Relaxed structures: Au(111) on MgO(001) (rock salt structure)

The metal film is strained to fit the substrate, and the learned potential PET-MAD placed it. DFT then relaxed the substrate's upper half and the film's two nearest planes, with the rest of the film rigid.

The strained film alone (48 Au atoms), relaxed in r2SCAN+rVV10:
48
Lattice="-5.9329 5.9329 0 -8.8994 -5.9329 0 0 0 27.6259" pbc="T T F"
Au -7.754 -3.359 14.646
Au -12.44 -2.357 14.646
Au -5.04 -2.378 14.639
Au -2.323 -1.401 14.644
Au -6.998 -0.384 14.643
Au -11.715 0.594 14.636
Au -4.28 0.593 14.649
Au -8.988 1.582 14.637
Au -6.258 2.574 14.642
Au -5.537 5.528 14.642
Au -10.469 -4.343 14.657
Au -9.715 -1.366 14.651
Au -9.438 -3.035 17.008
Au -6.721 -2.051 17.005
Au -11.412 -1.054 17.008
Au -4.006 -1.071 17.005
Au -8.689 -0.064 17.007
Au -1.29 -0.08 17.002
Au -13.405 0.911 17.004
Au -5.969 0.921 17.005
Au -10.683 1.898 17.003
Au -3.254 1.908 17.006
Au -7.957 2.888 17.003
Au -5.235 3.884 17.013
Au -9.156 -4.686 19.329
Au -6.437 -3.697 19.329
Au -11.133 -2.708 19.329
Au -8.414 -1.719 19.329
Au -13.111 -0.73 19.329
Au -5.695 -0.73 19.329
Au -10.392 0.258 19.329
Au -2.976 0.258 19.329
Au -7.673 1.247 19.329
Au -4.953 2.236 19.329
Au -9.65 3.225 19.329
Au -6.931 4.214 19.329
Au -8.002 -3.367 21.697
Au -5.283 -2.378 21.697
Au -9.98 -1.39 21.697
Au -2.564 -1.39 21.697
Au -7.261 -0.401 21.697
Au -11.958 0.588 21.697
Au -4.541 0.588 21.697
Au -9.238 1.577 21.697
Au -1.822 1.577 21.697
Au -6.519 2.566 21.697
Au -3.8 3.554 21.697
Au -5.777 5.532 21.697

The substrate's slab alone (40 Mg and 40 O atoms), relaxed in r2SCAN+rVV10:
80
Lattice="-5.9329 5.9329 0 -8.8994 -5.9329 0 0 0 27.6259" pbc="T T F"
O -7.416 -4.45 5.5
Mg -8.899 -2.967 5.54
Mg -5.933 -2.967 5.54
O -10.383 -1.483 5.5
O -7.416 -1.483 5.5
O -4.45 -1.483 5.5
Mg -11.866 0 5.54
Mg -8.899 0 5.54
Mg -5.933 0 5.54
Mg -2.966 0 5.54
Mg 0 0 5.54
O -10.383 1.483 5.5
O -7.416 1.483 5.5
O -4.45 1.483 5.5
O -1.483 1.483 5.5
Mg -8.899 2.966 5.54
Mg -5.933 2.966 5.54
Mg -2.966 2.966 5.54
O -7.416 4.45 5.5
O -4.45 4.45 5.5
Mg -7.416 -4.45 7.622
O -8.899 -2.966 7.622
O -5.933 -2.966 7.622
Mg -10.383 -1.483 7.622
Mg -7.416 -1.483 7.622
Mg -4.45 -1.483 7.622
O -11.866 0 7.622
O -8.899 0 7.622
O -5.933 0 7.622
O -2.966 0 7.622
O 0 0 7.622
Mg -10.383 1.483 7.622
Mg -7.416 1.483 7.622
Mg -4.45 1.483 7.622
Mg -1.483 1.483 7.622
O -8.899 2.966 7.622
O -5.933 2.967 7.622
O -2.966 2.967 7.622
Mg -7.416 4.45 7.622
Mg -4.45 4.45 7.622
O -7.416 -4.45 9.72
Mg -8.899 -2.966 9.72
Mg -5.933 -2.966 9.72
O -10.383 -1.483 9.72
O -7.416 -1.483 9.72
O -4.45 -1.483 9.72
Mg -11.866 0 9.72
Mg -8.899 0 9.72
Mg -5.933 0 9.72
Mg -2.966 0 9.72
Mg 0 0 9.72
O -10.383 1.483 9.72
O -7.416 1.483 9.72
O -4.45 1.483 9.72
O -1.483 1.483 9.72
Mg -8.899 2.966 9.72
Mg -5.933 2.967 9.72
Mg -2.966 2.967 9.72
O -7.416 4.45 9.72
O -4.45 4.45 9.72
Mg -7.416 -4.45 11.801
O -8.899 -2.967 11.841
O -5.933 -2.967 11.841
Mg -10.383 -1.483 11.801
Mg -7.416 -1.483 11.801
Mg -4.45 -1.483 11.801
O -11.866 0 11.841
O -8.899 0 11.841
O -5.933 0 11.841
O -2.967 0 11.841
O 0 0 11.841
Mg -10.383 1.483 11.801
Mg -7.416 1.483 11.801
Mg -4.45 1.483 11.801
Mg -1.483 1.483 11.801
O -8.899 2.966 11.841
O -5.933 2.967 11.841
O -2.967 2.967 11.841
Mg -7.416 4.45 11.801
Mg -4.45 4.45 11.801

The strained film alone (48 Au atoms), relaxed in r2SCAN+rVV10:
48
Lattice="-5.9329 5.9329 0 -8.8994 -5.9329 0 0 0 27.6259" pbc="T T F"
Au -10.424 -4.35 14.111
Au -7.705 -3.361 14.111
Au -12.402 -2.372 14.111
Au -4.986 -2.372 14.111
Au -9.682 -1.383 14.111
Au -2.266 -1.383 14.111
Au -14.379 -0.395 14.111
Au -6.963 -0.394 14.111
Au -11.66 0.594 14.111
Au -4.244 0.594 14.111
Au -8.941 1.583 14.111
Au -6.222 2.572 14.111
Au -9.346 -3.043 16.496
Au -6.627 -2.054 16.496
Au -11.324 -1.065 16.496
Au -3.908 -1.065 16.496
Au -8.605 -0.076 16.496
Au -1.189 -0.076 16.496
Au -13.302 0.912 16.496
Au -5.885 0.913 16.496
Au -10.582 1.901 16.496
Au -3.166 1.901 16.496
Au -7.863 2.89 16.496
Au -5.144 3.879 16.496
Au -9.001 -4.685 18.826
Au -6.281 -3.696 18.826
Au -10.978 -2.707 18.826
Au -8.259 -1.718 18.826
Au -12.956 -0.73 18.826
Au -5.54 -0.73 18.826
Au -10.237 0.259 18.826
Au -2.821 0.259 18.826
Au -7.518 1.248 18.826
Au -4.798 2.237 18.826
Au -9.495 3.226 18.826
Au -6.776 4.215 18.826
Au -7.847 -3.366 21.193
Au -5.128 -2.378 21.193
Au -9.825 -1.389 21.193
Au -2.409 -1.389 21.193
Au -7.105 -0.4 21.193
Au -11.802 0.589 21.193
Au -4.386 0.589 21.193
Au -9.083 1.578 21.193
Au -1.667 1.578 21.193
Au -6.364 2.566 21.193
Au -3.645 3.555 21.193
Au -5.622 5.533 21.193
